Relaxed structures: P63/mmc Ru(0001) on P21 Te2O5(100)

6 cells of Ru(0001) on 1 of Te2O5(100), with [1-100] along [010]; the film is strained by +0.1% and −2.4% in the plane and +0.7% along its normal. The learned potential PET-MAD placed the film on the substrate, for up to three pairs of terminations. DFT then relaxed up to 6 Å on each side of the interface, with the rest of the substrate held and the rest of the film rigid, and the same atoms of each slab alone.

The interface (40 O, 36 Ru and 16 Te atoms), relaxed in r2SCAN+rVV10:
92
Lattice="4.6808 0 0 0 7.9026 0 0 0 46.08" pbc="T T F"
O 1.704 5.208 6.548
O 0.927 2.917 7.739
Te 1.797 4.562 8.207
Te 0.091 1.402 8.761
O 2.829 6.149 8.764
O 1.78 0.601 8.928
O 3.09 3.527 9.23
O 0.649 5.089 9.668
O 4.097 0.105 10.302
O 0.486 2.457 10.342
Te 2.425 7.148 10.346
Te 4.166 3.996 10.86
O 3.304 5.565 11.372
O 3.054 2.798 11.901
O 0.733 4.26 12.294
O 0.985 1.481 12.934
Te 1.836 3.074 13.373
O 2.779 4.661 13.875
O 1.652 6.994 14.044
Te 0.009 7.883 13.958
O 3.064 2.071 14.515
O 0.724 3.552 14.904
O 3.993 6.532 15.375
O 0.438 0.962 15.544
Te 2.35 5.642 15.46
Te 4.176 2.549 16.045
O 3.325 4.142 16.484
O 3.051 1.407 17.11
O 0.71 2.811 17.491
O 0.985 0.075 18.118
Te 1.836 1.668 18.556
O 2.779 3.255 19.058
Te 0.009 6.478 19.142
O 1.652 5.588 19.227
O 3.064 0.666 19.698
O 0.724 2.146 20.087
Te 2.35 4.237 20.643
O 3.993 5.126 20.558
O 0.438 7.459 20.727
Te 4.176 1.143 21.229
O 3.325 2.736 21.667
O 3.086 7.898 22.347
O 0.735 1.429 22.655
O 0.991 6.613 23.321
Te 1.838 0.306 23.77
O 1.368 4.136 24.218
O 2.767 1.913 24.251
Te 4.492 5.233 24.277
O 3.018 7.23 25.009
O 0.675 0.825 25.261
Te 2.1 2.98 25.698
O 3.725 3.92 25.673
O 0.399 6.048 25.91
Te 4.232 7.72 26.566
O 3.235 1.556 26.848
O 2.254 5.279 27.674
Ru 3.061 6.714 28.816
Ru 0.688 0.125 28.937
Ru 3.026 1.446 28.915
Ru 3.084 4.018 28.931
Ru 0.695 5.349 28.886
Ru 0.657 2.71 28.965
Ru 2.247 0.091 30.976
Ru 4.564 1.411 31.015
Ru 2.228 2.739 30.986
Ru 4.578 4.053 30.989
Ru 2.229 5.365 31.016
Ru 4.562 6.667 30.971
Ru 0.694 0.089 33.138
Ru 3.018 1.407 33.123
Ru 0.688 2.727 33.144
Ru 3.031 4.043 33.142
Ru 3.032 6.683 33.124
Ru 0.692 5.365 33.161
Ru 2.231 0.092 35.299
Ru 4.571 1.409 35.299
Ru 2.231 2.726 35.299
Ru 4.571 4.043 35.299
Ru 2.231 5.361 35.299
Ru 4.571 6.678 35.299
Ru 0.682 0.093 37.459
Ru 3.022 1.41 37.459
Ru 0.682 2.727 37.459
Ru 3.022 4.044 37.459
Ru 0.682 5.361 37.459
Ru 3.022 6.678 37.459
Ru 2.223 0.093 39.526
Ru 4.564 1.41 39.526
Ru 2.223 2.727 39.526
Ru 4.564 4.044 39.526
Ru 2.223 5.361 39.526
Ru 4.564 6.679 39.526

The slab of P21 Te2O5(100) alone (40 O and 16 Te atoms), relaxed in r2SCAN+rVV10:
56
Lattice="4.6808 0 0 0 7.9026 0 0 0 34.56" pbc="T T F"
O 1.704 5.208 6.53
O 0.927 2.917 7.721
Te 1.797 4.562 8.189
Te 0.091 1.402 8.743
O 2.829 6.149 8.746
O 1.78 0.601 8.909
O 3.09 3.527 9.212
O 0.649 5.089 9.65
O 4.097 0.105 10.283
O 0.486 2.457 10.324
Te 2.425 7.148 10.328
Te 4.166 3.996 10.842
O 3.304 5.565 11.354
O 3.054 2.798 11.883
O 0.733 4.26 12.275
O 0.985 1.481 12.916
Te 1.836 3.074 13.355
O 2.779 4.661 13.856
Te 0.009 7.883 13.94
O 1.652 6.994 14.025
O 3.064 2.071 14.496
O 0.724 3.552 14.886
Te 2.35 5.642 15.442
O 3.993 6.532 15.356
O 0.438 0.962 15.525
Te 4.176 2.549 16.027
O 3.325 4.142 16.466
O 3.051 1.407 17.092
O 0.71 2.811 17.473
O 0.985 0.075 18.099
Te 1.836 1.668 18.538
O 2.779 3.255 19.04
Te 0.009 6.478 19.123
O 1.652 5.588 19.209
O 3.064 0.666 19.68
O 0.724 2.146 20.069
O 3.993 5.126 20.54
Te 2.35 4.237 20.625
O 0.438 7.459 20.709
Te 4.176 1.143 21.21
O 3.325 2.736 21.649
O 3.071 7.872 22.29
O 0.713 1.408 22.664
O 0.962 6.575 23.248
Te 1.83 0.238 23.719
O 2.788 1.802 24.21
O 1.672 4.141 24.284
Te 0.015 5.012 24.254
O 2.969 7.085 24.96
O 0.714 0.749 25.284
O 4.035 3.645 25.642
Te 2.358 2.823 25.79
O 0.405 5.99 25.841
Te 4.184 7.644 26.386
O 3.186 1.3 26.798
O 4.552 7.258 28.076

The strained slab of P63/mmc Ru(0001) alone (36 Ru atoms), relaxed in r2SCAN+rVV10:
36
Lattice="4.6808 0 0 0 7.9026 0 0 0 24" pbc="T T F"
Ru 0.695 0.109 6.69
Ru 3.035 1.426 6.69
Ru 0.695 2.743 6.69
Ru 3.035 4.06 6.69
Ru 0.695 5.377 6.69
Ru 3.035 6.694 6.69
Ru 2.244 0.109 8.757
Ru 4.584 1.426 8.757
Ru 2.244 2.743 8.757
Ru 4.584 4.06 8.757
Ru 2.244 5.377 8.757
Ru 4.584 6.694 8.757
Ru 0.701 0.109 10.899
Ru 3.041 1.426 10.899
Ru 0.701 2.743 10.899
Ru 3.041 4.06 10.899
Ru 0.701 5.377 10.899
Ru 3.041 6.694 10.899
Ru 2.249 0.109 13.065
Ru 4.59 1.426 13.065
Ru 2.249 2.743 13.065
Ru 4.59 4.06 13.065
Ru 2.249 5.377 13.065
Ru 4.59 6.694 13.065
Ru 0.7 0.109 15.225
Ru 3.041 1.427 15.225
Ru 0.7 2.744 15.225
Ru 3.041 4.061 15.225
Ru 0.7 5.378 15.225
Ru 3.041 6.695 15.225
Ru 2.241 0.109 17.292
Ru 4.582 1.427 17.292
Ru 2.241 2.744 17.292
Ru 4.582 4.061 17.292
Ru 2.241 5.378 17.292
Ru 4.582 6.695 17.292

The interface (40 O, 36 Ru and 16 Te atoms), relaxed in r2SCAN+rVV10:
92
Lattice="4.6808 0 0 0 7.9026 0 0 0 48" pbc="T T F"
O 2.295 4.751 7.431
O 0.811 2.86 8.693
Te 1.845 4.409 9.122
Te 4.62 1.364 9.728
O 2.746 6.081 9.664
O 1.593 0.471 9.832
O 3.033 3.404 10.258
O 0.617 5 10.538
O 3.911 0.094 11.257
O 0.459 2.379 11.305
Te 2.284 7.048 11.254
Te 4.17 3.946 11.814
O 3.298 5.524 12.275
O 3.079 2.778 12.901
O 0.756 4.254 13.222
O 0.985 1.481 13.9
Te 1.836 3.074 14.339
O 2.779 4.661 14.84
Te 0.009 7.883 14.924
O 1.652 6.994 15.009
O 3.064 2.071 15.48
O 0.724 3.552 15.869
O 3.993 6.532 16.34
Te 2.35 5.642 16.426
O 0.438 0.962 16.509
Te 4.176 2.549 17.011
O 3.325 4.142 17.45
O 3.051 1.407 18.076
O 0.71 2.811 18.457
O 0.985 0.075 19.084
Te 1.836 1.668 19.522
O 2.779 3.255 20.024
Te 0.009 6.478 20.108
O 1.652 5.588 20.193
O 3.064 0.666 20.664
O 0.724 2.146 21.053
O 3.993 5.126 21.524
Te 2.35 4.237 21.609
O 0.438 7.459 21.693
Te 4.176 1.143 22.194
O 3.325 2.736 22.633
O 3.092 7.89 23.31
O 0.736 1.414 23.623
O 0.994 6.571 24.267
Te 1.836 0.278 24.724
O 1.243 3.994 25.191
Te 4.46 5.191 25.24
O 2.761 1.885 25.265
O 3.005 7.199 25.969
O 0.671 0.789 26.225
Te 2.036 2.924 26.73
O 3.553 4.025 26.762
O 0.434 6.006 26.814
Te 4.229 7.693 27.481
O 3.206 1.505 27.858
O 1.762 6.767 28.772
Ru 0.936 0.287 29.918
Ru 3.334 1.601 29.945
Ru 3.347 6.802 29.936
Ru 0.969 2.886 29.988
Ru 3.395 4.159 29.986
Ru 0.942 5.424 29.964
Ru 4.138 0.228 32.013
Ru 1.778 1.522 32.024
Ru 4.133 2.862 32.045
Ru 1.793 4.167 32.04
Ru 4.131 5.493 32.034
Ru 1.795 6.797 32.107
Ru 0.983 0.221 34.181
Ru 3.334 1.531 34.199
Ru 0.992 2.847 34.176
Ru 3.34 4.17 34.206
Ru 0.988 5.484 34.191
Ru 3.336 6.807 34.216
Ru 4.133 0.219 36.352
Ru 1.793 1.536 36.352
Ru 4.133 2.853 36.352
Ru 1.793 4.17 36.352
Ru 4.133 5.488 36.352
Ru 1.793 6.805 36.352
Ru 1.002 0.22 38.513
Ru 3.342 1.537 38.513
Ru 1.002 2.854 38.513
Ru 3.342 4.171 38.513
Ru 1.002 5.489 38.513
Ru 3.342 6.806 38.513
Ru 4.141 0.22 40.579
Ru 1.801 1.537 40.579
Ru 4.141 2.854 40.579
Ru 1.801 4.171 40.579
Ru 4.141 5.489 40.579
Ru 1.801 6.806 40.579

The slab of P21 Te2O5(100) alone (40 O and 16 Te atoms), relaxed in r2SCAN+rVV10:
56
Lattice="4.6808 0 0 0 7.9026 0 0 0 35.84" pbc="T T F"
O 2.295 4.751 7.083
O 0.811 2.86 8.346
Te 1.845 4.409 8.774
O 2.746 6.081 9.316
Te 4.62 1.364 9.38
O 1.593 0.471 9.485
O 3.033 3.404 9.91
O 0.617 5 10.191
O 3.911 0.094 10.909
Te 2.284 7.048 10.906
O 0.459 2.379 10.957
Te 4.17 3.946 11.466
O 3.298 5.524 11.928
O 3.079 2.778 12.554
O 0.756 4.254 12.875
O 0.985 1.481 13.553
Te 1.836 3.074 13.991
O 2.779 4.661 14.493
Te 0.009 7.883 14.577
O 1.652 6.994 14.662
O 3.064 2.071 15.133
O 0.724 3.552 15.522
O 3.993 6.532 15.993
Te 2.35 5.642 16.078
O 0.438 0.962 16.162
Te 4.176 2.549 16.663
O 3.325 4.142 17.102
O 3.051 1.407 17.729
O 0.71 2.811 18.11
O 0.985 0.075 18.736
Te 1.836 1.668 19.175
O 2.779 3.255 19.676
O 1.652 5.588 19.845
Te 0.009 6.478 19.76
O 3.064 0.666 20.316
O 0.724 2.146 20.705
O 3.993 5.126 21.176
Te 2.35 4.237 21.262
O 0.438 7.459 21.345
Te 4.176 1.143 21.847
O 3.325 2.736 22.286
O 3.077 7.888 22.948
O 0.719 1.429 23.291
O 0.956 6.617 23.915
Te 1.83 0.281 24.369
O 2.775 1.856 24.856
O 1.62 4.177 24.936
Te 4.656 5.074 24.919
O 2.96 7.143 25.628
O 0.699 0.811 25.917
O 3.982 3.717 26.307
Te 2.317 2.868 26.437
O 0.383 6.044 26.509
Te 4.189 7.716 27.046
O 3.162 1.353 27.451
O 4.648 7.39 28.726
